Relaxed structures from a DFT study of a Si dangling bond (backed by three O) near the interface of SiO2 on Si(111)

They can include metastable forms and reference structures, such as a clean host or a free molecule. Learned potentials proposed many of the starting structures, and made any amorphous part.

A reaction's end (H7O85Si182, net moment 1 μB), relaxed in r2SCAN:
274
Lattice="11.5491 0 0 0 13.3358 0 -0.2515 0.7446 30.4363" pbc="T T T"
Si 9.548 3.63 0.56
Si 7.61 0.202 0.658
Si 11.44 0.288 0.696
Si 1.96 3.454 0.736
Si 0.032 6.9 0.737
Si 3.753 6.936 0.745
Si 1.857 10.279 0.719
Si 5.611 10.338 0.693
Si 9.592 10.265 0.672
Si 3.783 0.393 0.778
Si 5.676 3.603 0.814
Si 7.62 6.855 0.849
Si 7.595 9.17 1.347
Si 7.65 2.468 1.391
Si 11.462 2.513 1.442
Si 1.851 12.524 1.433
Si 1.897 5.718 1.492
Si 9.612 5.809 1.49
Si 11.496 9.14 1.487
Si 3.756 9.158 1.522
Si 5.672 12.526 1.513
Si 9.544 12.475 1.48
Si 5.661 5.82 1.581
Si 3.823 2.503 1.75
Si 7.65 2.476 3.785
Si 11.477 2.498 3.821
Si 9.59 5.807 3.845
Si 11.482 9.145 3.84
Si 7.622 9.162 3.753
Si 1.852 12.502 3.811
Si 9.552 12.483 3.835
Si 1.877 5.777 3.856
Si 5.689 5.824 3.914
Si 3.779 9.157 3.868
Si 5.693 12.502 3.866
Si 3.796 2.491 4.041
Si 9.559 1.373 4.614
Si 7.645 4.7 4.604
Si 1.854 8.019 4.616
Si 9.539 8.046 4.598
Si 5.716 8.062 4.634
Si 3.763 11.387 4.64
Si 7.624 11.366 4.607
Si 11.482 11.376 4.613
Si 1.829 1.367 4.662
Si 5.748 1.372 4.678
Si 3.783 4.722 4.732
Si 11.493 4.698 4.655
Si 1.84 1.363 7.022
Si 5.735 1.367 7.023
Si 9.56 1.373 6.978
Si -0.057 4.706 7.004
Si 7.647 4.71 6.967
Si 1.861 8.031 6.973
Si 9.552 8.045 6.973
Si 5.72 8.057 6.993
Si 3.775 11.382 7.001
Si 7.637 11.366 6.972
Si 11.48 11.375 6.973
Si 3.788 4.716 7.06
Si 7.649 0.244 7.782
Si 11.462 0.249 7.796
Si 3.786 0.268 7.796
Si 1.855 3.591 7.801
Si 5.732 3.599 7.777
Si 9.559 3.597 7.764
Si 3.789 6.947 7.786
Si 7.633 6.931 7.78
Si 11.483 6.936 7.768
Si 1.844 10.253 7.761
Si 5.709 10.276 7.781
Si 9.56 10.264 7.775
Si 1.862 3.596 10.148
Si 5.742 3.6 10.123
Si 9.563 3.603 10.114
Si -0.05 6.938 10.129
Si 3.793 6.937 10.134
Si 7.635 6.936 10.148
Si 1.841 10.247 10.117
Si 5.715 10.274 10.141
Si 9.566 10.269 10.144
Si 7.643 13.581 10.134
Si 11.461 0.249 10.156
Si 3.789 0.268 10.165
Si -0.079 2.485 10.904
Si 3.81 2.517 10.907
Si 7.657 2.468 10.903
Si 1.873 5.82 10.928
Si 5.703 5.811 10.928
Si 9.574 5.83 10.899
Si 3.777 9.16 10.895
Si 7.642 9.167 10.933
Si 1.848 12.463 10.899
Si 5.718 12.487 10.95
Si -0.077 9.144 10.959
Si 9.537 12.479 10.978
Si -0.07 2.488 13.249
Si 9.595 5.834 13.247
Si 3.775 9.158 13.236
Si 1.842 12.447 13.246
Si 3.828 2.544 13.255
Si 7.675 2.465 13.252
Si 1.89 5.82 13.291
Si 5.699 5.801 13.289
Si -0.087 9.136 13.338
Si 7.65 9.172 13.297
Si 5.719 12.489 13.318
Si 9.514 12.489 13.354
Si 1.896 1.373 13.865
Si 5.727 1.406 14.04
Si -0.043 4.706 14.043
Si 7.675 4.699 13.952
Si 5.706 8.048 13.972
Si 3.778 11.363 14.045
Si 9.582 1.389 14.137
Si 1.879 8.039 14.072
Si 9.523 8.015 14.146
Si -0.109 11.374 14.088
Si 3.78 4.731 14.205
Si 7.601 11.358 14.214
Si 1.938 1.351 16.149
Si 7.705 4.666 16.266
Si 5.703 8.049 16.29
Si 5.725 1.419 16.383
Si -0.007 4.721 16.392
Si 1.895 8.045 16.428
Si 3.751 11.351 16.392
Si 11.385 11.367 16.447
Si 9.614 1.414 16.532
Si 9.489 7.951 16.541
Si 7.561 11.337 16.642
Si 3.784 4.738 16.657
Si 1.777 10.283 17.119
Si 0.075 13.627 17.089
Si 3.809 13.591 17.054
Si 1.823 3.457 17.176
Si 5.815 3.647 17.179
Si 7.462 6.797 17.177
Si -0.027 6.938 17.189
Si 7.616 13.653 17.198
Si 9.627 3.687 17.256
Si 3.862 7.057 17.335
Si 5.565 10.163 17.303
Si 9.505 10.163 17.333
H 3.763 13.624 18.534
O 0.544 0.458 18.673
O 6.934 6.476 18.734
O 7.425 0.551 18.823
O 1.529 3.001 18.754
O 6.168 3.877 18.786
O 1.662 10.325 18.752
O 9.743 3.925 18.896
O 4.141 7.45 18.94
O 5.246 9.861 18.917
O 9.578 9.93 18.981
Si 0.168 6.847 19.52
Si 1.199 1.639 19.572
Si 6.581 5.179 19.672
H 1.202 5.859 19.909
Si 4.54 8.737 19.883
O 10.245 6.309 20.048
O 0.601 8.308 20.138
O 7.995 11.671 20.06
Si 9.537 4.846 20.227
Si 1.618 9.582 20.178
Si 8.036 13.278 20.173
O 2.54 1.093 20.288
Si 8.916 10.384 20.386
O 9.544 13.802 20.372
O 7.944 4.911 20.498
O 3.143 9.203 20.555
O 0.131 1.925 20.744
O 5.32 5.389 20.678
O 7.995 9.251 21.073
O 5.536 8.503 21.161
O 1.119 10.675 21.249
O 7.201 13.749 21.437
Si 10.638 0.919 21.464
O 4.777 1.39 21.549
O 10.192 4.196 21.533
O 10.052 10.755 21.452
Si 3.179 1.464 21.716
Si -0.117 11.317 22.048
O -0.149 12.93 21.982
Si 6.716 9.185 22.066
O 2.731 2.962 22.154
Si 5.192 5.534 22.286
Si 6.038 0.883 22.409
O 1.376 6.81 22.61
O 6.319 10.666 22.596
O 10.008 1.821 22.663
O 6.637 6.128 22.686
O 3.935 6.46 22.753
Si 10.453 3.379 22.887
O 2.664 13.774 22.868
H 0.586 7.2 22.991
O 5.119 4.126 23.079
O 0.442 3.422 23.289
O 6.628 2.039 23.353
O 5.574 13.014 23.352
Si 2.011 3.39 23.549
O 7.089 8.441 23.477
Si 2.558 6.347 23.622
O 0.003 10.854 23.578
Si 6.05 11.584 23.896
Si 7.012 6.922 24.028
Si 6.005 3.291 24.137
O 9.712 4.093 24.118
O 2.473 4.813 24.093
Si 2.287 0.706 24.43
O 2.378 2.296 24.682
O 8.411 6.368 24.657
O 0.762 13.612 24.696
O 7.227 4.091 24.792
O 4.836 11.042 24.808
O 2.314 10.865 24.945
O 7.351 11.758 24.861
H 9.881 13.043 24.874
O 2.393 7.16 25.023
Si 0.73 10.581 24.982
Si 8.643 4.798 25.071
O 5.778 6.634 25.064
H 8.853 1.747 25.161
O 0.582 9.019 25.31
O 5.048 2.837 25.356
O 3.316 13.236 25.379
Si 3.558 11.649 25.591
Si 11.122 13.053 25.645
Si 1.484 7.941 26.105
O 0.047 11.552 26.08
Si 7.554 11.976 26.456
O 9.079 4.661 26.622
Si 5.726 6.267 26.648
Si 5.091 3.243 26.922
O 8.958 11.295 26.898
O 7.531 13.541 26.854
O 5.796 4.701 27.028
O 0.362 7.124 26.97
O 10.934 13.968 26.952
O 7.038 7.025 27.168
O 2.483 8.605 27.196
O 3.771 11.421 27.182
O 4.359 6.791 27.297
O 6.379 11.247 27.263
O 3.627 3.307 27.577
O 5.911 2.118 27.729
O 10.928 3.158 27.795
O 10.646 9.37 27.803
O 1.558 1.765 27.922
O 8.473 2.426 27.855
Si 9.417 3.722 27.9
Si 7.301 1.348 27.974
Si -0.043 1.663 28.042
Si 3.765 8.085 28.038
Si 5.034 10.825 28.009
O 9.477 7.048 28.085
Si 10.919 7.78 28.079
O 4.912 9.217 28.053
Si 9.325 10.271 28.093
Si 7.979 7.624 28.297
O 8.082 9.236 28.258
Si 2.687 2.628 28.69
O 9.238 4.46 29.336
O 11.074 1.089 29.489
O 0.019 7.602 29.54
O 3.364 7.691 29.54
O 9.482 11.112 29.461
O 5.083 11.363 29.522
O 7.305 14.049 29.458
O 3.517 1.574 29.612
O 1.988 3.809 29.576
O 7.29 7.214 29.683
H 1.623 10.977 29.662
H 5.259 4.367 29.769

A reaction's end (H7O85Si182, net moment 1 μB), relaxed in r2SCAN:
274
Lattice="11.5491 0 0 0 13.3358 0 -0.2515 0.7446 30.4363" pbc="T T T"
Si 9.546 3.607 0.541
Si 7.61 0.19 0.66
Si 11.441 0.272 0.69
Si 1.96 3.438 0.724
Si 0.031 6.88 0.722
Si 3.748 6.914 0.733
Si 9.595 10.248 0.656
Si 1.857 10.262 0.701
Si 5.616 10.323 0.67
Si 3.784 0.377 0.764
Si 5.676 3.586 0.802
Si 7.618 6.835 0.833
Si 7.597 9.152 1.328
Si 7.65 2.454 1.385
Si 11.462 2.497 1.43
Si 1.853 12.507 1.421
Si 1.894 5.7 1.483
Si 9.611 5.788 1.472
Si 3.759 9.141 1.499
Si 11.498 9.121 1.471
Si 5.671 12.508 1.501
Si 9.546 12.457 1.47
Si 5.659 5.802 1.568
Si 3.823 2.487 1.737
Si 7.623 9.145 3.735
Si 7.651 2.461 3.777
Si 11.477 2.482 3.809
Si 1.875 5.759 3.845
Si 9.591 5.788 3.829
Si 3.781 9.14 3.848
Si 11.484 9.127 3.824
Si 1.853 12.485 3.798
Si 9.553 12.465 3.824
Si 5.688 5.807 3.9
Si 5.693 12.484 3.854
Si 3.797 2.474 4.028
Si 1.83 1.35 4.648
Si 9.56 1.356 4.601
Si 7.645 4.685 4.592
Si 11.492 4.681 4.643
Si 1.856 8.003 4.6
Si 5.717 8.046 4.617
Si 9.54 8.028 4.581
Si 7.624 11.348 4.593
Si 3.763 11.368 4.626
Si 11.483 11.358 4.599
Si 5.748 1.354 4.665
Si 3.783 4.705 4.719
Si 1.841 1.347 7.007
Si 5.736 1.35 7.009
Si 9.561 1.357 6.965
Si -0.057 4.689 6.991
Si 3.788 4.7 7.046
Si 7.647 4.694 6.954
Si 1.863 8.015 6.957
Si 5.721 8.041 6.976
Si 9.553 8.028 6.957
Si 7.637 11.348 6.957
Si 3.776 11.364 6.987
Si 11.482 11.358 6.959
Si 1.845 10.236 7.748
Si 7.65 0.227 7.766
Si 11.463 0.233 7.782
Si 3.786 0.251 7.781
Si 1.855 3.575 7.786
Si 5.733 3.583 7.763
Si 9.559 3.58 7.75
Si -0.065 6.92 7.752
Si 3.79 6.931 7.771
Si 7.633 6.915 7.765
Si 9.56 10.247 7.76
Si 5.71 10.259 7.767
Si 3.79 0.252 10.149
Si 1.862 3.58 10.133
Si 5.743 3.584 10.108
Si 9.564 3.587 10.1
Si -0.049 6.922 10.114
Si 3.794 6.921 10.118
Si 7.636 6.92 10.133
Si 1.843 10.23 10.103
Si 5.716 10.257 10.126
Si 9.567 10.252 10.129
Si 7.644 13.565 10.119
Si 11.463 13.568 10.142
Si -0.079 2.469 10.89
Si 3.811 2.501 10.891
Si 7.658 2.452 10.887
Si 1.875 5.804 10.912
Si 5.704 5.795 10.912
Si 9.575 5.814 10.883
Si -0.076 9.128 10.944
Si 3.779 9.144 10.88
Si 7.643 9.151 10.918
Si 1.849 12.447 10.884
Si 5.719 12.471 10.934
Si 9.538 12.463 10.962
Si 7.675 2.449 13.236
Si -0.07 2.473 13.234
Si 3.829 2.53 13.239
Si 9.596 5.819 13.231
Si 3.777 9.143 13.221
Si 1.843 12.431 13.23
Si 1.892 5.804 13.276
Si 5.7 5.785 13.274
Si -0.085 9.119 13.322
Si 7.651 9.156 13.282
Si 5.721 12.474 13.302
Si 9.515 12.473 13.338
Si 1.898 1.358 13.848
Si 7.676 4.684 13.935
Si 5.728 1.391 14.023
Si -0.041 4.691 14.027
Si 5.708 8.033 13.958
Si 3.78 11.348 14.028
Si 9.583 1.374 14.122
Si 1.881 8.024 14.056
Si 9.524 8 14.131
Si -0.108 11.358 14.07
Si 3.782 4.715 14.191
Si 7.602 11.342 14.198
Si 1.938 1.335 16.132
Si 7.706 4.652 16.249
Si 5.705 8.033 16.277
Si 5.725 1.405 16.366
Si -0.003 4.706 16.376
Si 1.898 8.032 16.412
Si 3.752 11.337 16.375
Si 11.384 11.351 16.428
Si 9.613 1.4 16.516
Si 9.491 7.935 16.526
Si 3.786 4.723 16.644
Si 7.562 11.322 16.626
Si 3.809 13.576 17.037
Si 1.779 10.271 17.101
Si 0.074 13.61 17.069
Si 1.826 3.44 17.16
Si 5.818 3.632 17.165
Si 9.629 3.675 17.237
Si 7.464 6.782 17.164
Si -0.023 6.924 17.172
Si 7.614 13.637 17.18
Si 3.863 7.043 17.322
Si 5.566 10.148 17.287
Si 9.506 10.148 17.317
H 3.765 13.61 18.517
O 1.533 2.98 18.738
O 6.939 6.458 18.721
O 1.663 10.316 18.734
O 0.542 13.775 18.653
O 7.417 0.531 18.805
O 6.175 3.86 18.772
O 9.743 3.917 18.875
O 4.14 7.438 18.928
O 5.245 9.849 18.902
O 9.581 9.915 18.965
Si 0.166 6.842 19.504
Si 1.198 1.617 19.553
Si 6.586 5.161 19.659
H 1.193 5.851 19.901
Si 4.537 8.727 19.869
O 10.237 6.309 20.02
O 7.992 11.651 20.044
O 0.599 8.303 20.122
Si 9.542 4.841 20.205
Si 1.616 9.577 20.161
Si 8.032 13.257 20.153
O 2.534 1.064 20.27
O 9.541 13.781 20.344
Si 8.916 10.366 20.37
O 7.949 4.894 20.488
O 3.141 9.196 20.54
O 0.129 1.906 20.722
O 5.323 5.37 20.663
O 5.533 8.493 21.147
O 7.996 9.23 21.055
O 1.115 10.673 21.229
Si 10.629 0.906 21.44
O 10.049 10.738 21.439
O 7.203 13.732 21.42
O 4.771 1.36 21.526
O 10.22 4.199 21.503
Si 3.174 1.435 21.697
Si 6.716 9.171 22.049
Si -0.122 11.306 22.034
O -0.165 12.92 21.975
O 2.728 2.933 22.135
Si 5.189 5.518 22.27
Si 6.035 0.865 22.388
O 9.987 1.823 22.621
O 1.367 6.794 22.603
O 6.33 10.656 22.575
O 6.631 6.115 22.673
O 3.927 6.441 22.733
Si 10.455 3.375 22.857
O 2.658 13.745 22.851
H 0.586 7.199 22.989
O 5.111 4.112 23.066
O 6.62 2.028 23.325
O 0.439 3.38 23.277
O 5.578 12.999 23.339
Si 2.009 3.36 23.531
O 7.083 8.428 23.463
Si 2.553 6.323 23.606
O 0.007 10.833 23.562
Si 6.059 11.57 23.879
Si 7.005 6.909 24.015
Si 6.003 3.276 24.119
O 9.713 4.103 24.078
O 2.466 4.786 24.068
Si 2.286 0.677 24.415
O 8.404 6.358 24.647
H 8.827 1.599 24.697
O 2.382 2.267 24.665
O 0.762 13.579 24.691
O 7.229 4.076 24.765
O 4.846 11.02 24.786
O 7.359 11.747 24.844
O 2.325 10.83 24.92
Si 8.643 4.785 25.045
O 2.397 7.126 25.013
Si 0.741 10.548 24.96
O 5.771 6.62 25.051
O 5.054 2.819 25.344
O 0.588 8.984 25.281
H 8.911 1.635 25.432
O 3.318 13.206 25.36
Si 3.564 11.619 25.569
Si 11.115 13.01 25.639
Si 1.483 7.91 26.089
O 0.068 11.508 26.077
Si 7.551 11.942 26.444
O 9.079 4.633 26.597
Si 5.725 6.251 26.634
Si 5.092 3.228 26.909
O 8.959 11.267 26.882
O 7.5 13.496 26.873
O 5.803 4.684 27.012
O 0.359 7.097 26.952
O 10.947 13.922 26.96
O 7.034 7.015 27.153
O 2.478 8.578 27.183
O 6.382 11.18 27.229
O 3.777 11.39 27.161
O 4.357 6.767 27.287
O 3.628 3.296 27.562
O 5.907 2.104 27.723
O 8.471 2.392 27.814
O 10.923 3.129 27.769
O 10.648 9.343 27.788
O 1.561 1.751 27.909
Si 9.412 3.692 27.874
Si 7.291 1.325 27.971
Si -0.039 1.641 28.032
Si 3.755 8.056 28.031
Si 5.036 10.793 27.993
O 9.475 7.022 28.069
Si 10.917 7.753 28.064
O 4.899 9.188 28.065
Si 9.331 10.248 28.082
Si 7.979 7.602 28.286
O 8.089 9.214 28.26
Si 2.689 2.615 28.676
O 9.228 4.422 29.315
O 9.492 11.096 29.446
O 11.078 1.081 29.484
O 0.018 7.575 29.525
O 3.346 7.652 29.529
O 5.1 11.354 29.498
O 7.306 14.047 29.46
O 3.52 1.562 29.6
O 1.988 3.796 29.563
H 1.621 10.964 29.645
O 7.289 7.185 29.67
H 5.262 4.348 29.757

A reaction's end (H7O85Si182, net moment 1 μB), relaxed in r2SCAN:
274
Lattice="11.5491 0 0 0 13.3358 0 -0.2515 0.7446 30.4363" pbc="T T T"
Si 7.616 0.193 0.636
Si 9.544 3.618 0.551
Si 11.442 0.277 0.684
Si 1.958 3.445 0.729
Si 0.034 6.892 0.72
Si 3.755 6.924 0.726
Si 1.857 10.268 0.704
Si 5.608 10.329 0.681
Si 9.592 10.255 0.658
Si 3.785 0.382 0.768
Si 5.676 3.591 0.802
Si 7.618 6.845 0.832
Si 7.593 9.16 1.33
Si 7.648 2.455 1.38
Si 11.461 2.502 1.429
Si 1.853 12.513 1.42
Si 1.898 5.71 1.476
Si 9.612 5.801 1.472
Si 3.755 9.145 1.508
Si 11.495 9.13 1.473
Si 5.678 12.518 1.496
Si 9.546 12.465 1.467
Si 5.661 5.808 1.566
Si 3.823 2.493 1.739
Si 7.622 9.15 3.736
Si 7.65 2.463 3.772
Si 11.477 2.486 3.808
Si 1.877 5.766 3.84
Si 9.591 5.795 3.828
Si 11.483 9.133 3.825
Si 1.854 12.49 3.797
Si 5.697 12.491 3.85
Si 9.553 12.472 3.821
Si 5.689 5.812 3.899
Si 3.779 9.144 3.853
Si 3.797 2.479 4.03
Si 1.83 1.355 4.648
Si 9.559 1.361 4.601
Si 7.646 4.688 4.588
Si 11.493 4.687 4.639
Si 1.855 8.007 4.602
Si 5.717 8.05 4.619
Si 9.539 8.034 4.582
Si 3.766 11.375 4.623
Si 7.625 11.354 4.592
Si 11.483 11.364 4.598
Si 5.748 1.359 4.665
Si 3.783 4.711 4.717
Si 1.841 1.35 7.007
Si 5.736 1.353 7.01
Si 9.561 1.36 6.964
Si -0.056 4.693 6.988
Si 3.789 4.704 7.044
Si 7.648 4.696 6.95
Si 1.862 8.018 6.958
Si 5.721 8.043 6.977
Si 9.553 8.031 6.957
Si 3.777 11.368 6.984
Si 7.638 11.352 6.957
Si 11.482 11.362 6.958
Si 9.56 3.583 7.748
Si 1.846 10.239 7.745
Si 7.65 0.23 7.767
Si 11.464 0.235 7.781
Si 3.786 0.254 7.78
Si 1.856 3.578 7.784
Si 5.734 3.586 7.761
Si 3.79 6.934 7.771
Si 7.634 6.917 7.762
Si 11.484 6.923 7.752
Si 5.71 10.262 7.766
Si 9.561 10.25 7.759
Si 3.789 0.253 10.148
Si 1.863 3.582 10.131
Si 5.744 3.584 10.105
Si 9.565 3.588 10.098
Si -0.049 6.923 10.113
Si 3.794 6.922 10.119
Si 7.637 6.921 10.13
Si 1.843 10.232 10.101
Si 5.716 10.258 10.125
Si 9.568 10.254 10.128
Si 7.645 13.565 10.12
Si 11.463 13.569 10.141
Si -0.077 2.47 10.887
Si 3.811 2.502 10.889
Si 7.659 2.453 10.886
Si 1.874 5.806 10.912
Si 5.705 5.795 10.91
Si 9.575 5.814 10.882
Si -0.075 9.129 10.944
Si 3.778 9.146 10.88
Si 7.644 9.151 10.914
Si 1.849 12.447 10.884
Si 5.718 12.472 10.933
Si 9.539 12.464 10.962
Si 7.677 2.448 13.235
Si -0.067 2.472 13.231
Si 3.83 2.527 13.236
Si 9.596 5.818 13.229
Si 3.776 9.142 13.221
Si 1.844 12.43 13.231
Si 1.891 5.804 13.275
Si 5.702 5.783 13.271
Si -0.084 9.12 13.324
Si 7.653 9.154 13.277
Si 5.719 12.473 13.3
Si 9.518 12.472 13.337
Si 1.899 1.356 13.847
Si 7.678 4.682 13.937
Si 5.708 8.031 13.95
Si 5.729 1.389 14.023
Si -0.042 4.69 14.026
Si 3.779 11.345 14.032
Si 9.587 1.373 14.118
Si 1.88 8.023 14.059
Si 9.524 7.998 14.129
Si -0.106 11.358 14.075
Si 3.782 4.714 14.184
Si 7.601 11.341 14.189
Si 1.943 1.333 16.132
Si 7.709 4.646 16.251
Si 5.706 8.03 16.267
Si 5.73 1.399 16.366
Si -0.007 4.703 16.375
Si 1.896 8.027 16.416
Si 3.751 11.332 16.381
Si 11.388 11.35 16.435
Si 9.621 1.396 16.511
Si 9.49 7.932 16.524
Si 3.787 4.719 16.632
Si 7.56 11.319 16.612
Si 3.813 13.573 17.039
Si 1.778 10.264 17.113
Si 0.082 13.611 17.075
Si 1.826 3.442 17.154
Si 5.816 3.628 17.159
Si 9.63 3.667 17.244
Si 7.462 6.779 17.16
Si -0.027 6.918 17.176
Si 7.625 13.632 17.169
Si 3.868 7.035 17.311
Si 5.569 10.142 17.281
Si 9.5 10.147 17.306
H 3.766 13.61 18.519
O 1.534 2.993 18.734
O 6.93 6.459 18.715
O 1.663 10.306 18.748
O 0.555 13.784 18.658
O 7.446 0.524 18.794
O 6.161 3.861 18.767
O 9.747 3.898 18.885
O 4.158 7.42 18.916
O 5.261 9.833 18.897
O 9.553 9.919 18.953
Si 0.175 6.817 19.507
Si 1.206 1.633 19.556
Si 6.576 5.161 19.653
H 1.213 5.832 19.887
Si 4.558 8.705 19.86
O 10.258 6.274 20.045
O 0.61 8.28 20.121
O 8 11.667 20.085
Si 9.535 4.817 20.217
Si 1.634 9.549 20.168
Si 8.046 13.276 20.159
O 2.55 1.097 20.275
Si 8.923 10.372 20.371
O 9.555 13.794 20.357
O 7.941 4.894 20.474
O 3.16 9.164 20.531
O 0.137 1.919 20.727
O 5.319 5.367 20.665
O 5.556 8.47 21.137
O 8.01 9.241 21.068
O 1.159 10.63 21.261
Si 10.659 0.894 21.445
O 10.097 10.716 21.402
O 7.192 13.799 21.389
O 10.159 4.16 21.535
O 4.775 1.409 21.552
Si 3.178 1.473 21.706
O -0.101 12.905 21.922
Si -0.091 11.293 22.021
O 2.723 2.969 22.143
Si 6.724 9.159 22.051
Si 5.199 5.513 22.273
Si 6.04 0.885 22.394
O 1.391 6.801 22.587
O 6.306 10.63 22.587
O 10.044 1.777 22.665
O 6.647 6.1 22.668
O 3.947 6.447 22.744
Si 10.45 3.346 22.884
O 2.662 13.78 22.856
H 0.6 7.196 22.96
H 8.892 12.536 23.045
O 5.126 4.106 23.071
O 0.439 3.444 23.275
O 5.584 12.989 23.306
O 6.63 2.014 23.371
Si 2.007 3.396 23.54
O 7.105 8.413 23.459
Si 2.567 6.344 23.608
O -0.008 10.857 23.563
Si 6.04 11.564 23.876
Si 7.027 6.894 24.007
Si 6.003 3.274 24.139
O 9.694 4.014 24.131
O 2.478 4.814 24.091
Si 2.281 0.709 24.417
O 8.428 6.335 24.629
O 2.366 2.298 24.672
O 0.757 13.608 24.676
O 7.223 4.07 24.806
O 4.821 11.042 24.791
O 2.299 10.876 24.937
O 7.333 11.731 24.854
H 9.867 13.073 24.866
O 5.793 6.611 25.044
O 2.392 7.169 25.001
Si 0.717 10.586 24.969
Si 8.645 4.77 25.065
O 0.577 9.024 25.299
O 5.037 2.834 25.355
O 3.313 13.242 25.366
Si 3.549 11.653 25.579
Si 11.114 13.064 25.63
Si 1.481 7.944 26.088
O 0.024 11.557 26.061
Si 7.546 11.972 26.444
O 9.09 4.663 26.616
Si 5.733 6.262 26.631
O 7.529 13.543 26.819
Si 5.092 3.242 26.92
O 8.949 11.293 26.887
O 10.935 13.982 26.936
O 5.798 4.699 27.028
O 0.36 7.124 26.951
O 7.043 7.025 27.147
O 2.481 8.603 27.182
O 3.764 11.424 27.169
O 4.363 6.795 27.267
O 6.372 11.257 27.264
O 3.63 3.306 27.577
O 5.919 2.118 27.724
O 8.486 2.416 27.803
O 10.938 3.162 27.802
O 10.643 9.367 27.786
Si 7.31 1.345 27.948
O 1.562 1.759 27.911
Si 9.421 3.717 27.888
Si -0.038 1.663 28.035
Si 3.766 8.082 28.019
O 4.908 9.218 28.037
Si 5.023 10.827 27.999
O 9.479 7.044 28.077
Si 10.919 7.778 28.064
Si 9.322 10.268 28.08
O 8.08 9.232 28.247
Si 7.98 7.62 28.284
Si 2.689 2.621 28.683
O 9.22 4.442 29.327
O 9.483 11.107 29.448
O 7.328 14.047 29.433
O 11.078 1.078 29.477
O 0.025 7.6 29.523
O 3.371 7.678 29.52
O 5.067 11.36 29.514
O 3.52 1.564 29.603
O 1.987 3.8 29.57
H 1.623 10.966 29.648
O 7.285 7.206 29.666
H 5.259 4.354 29.757
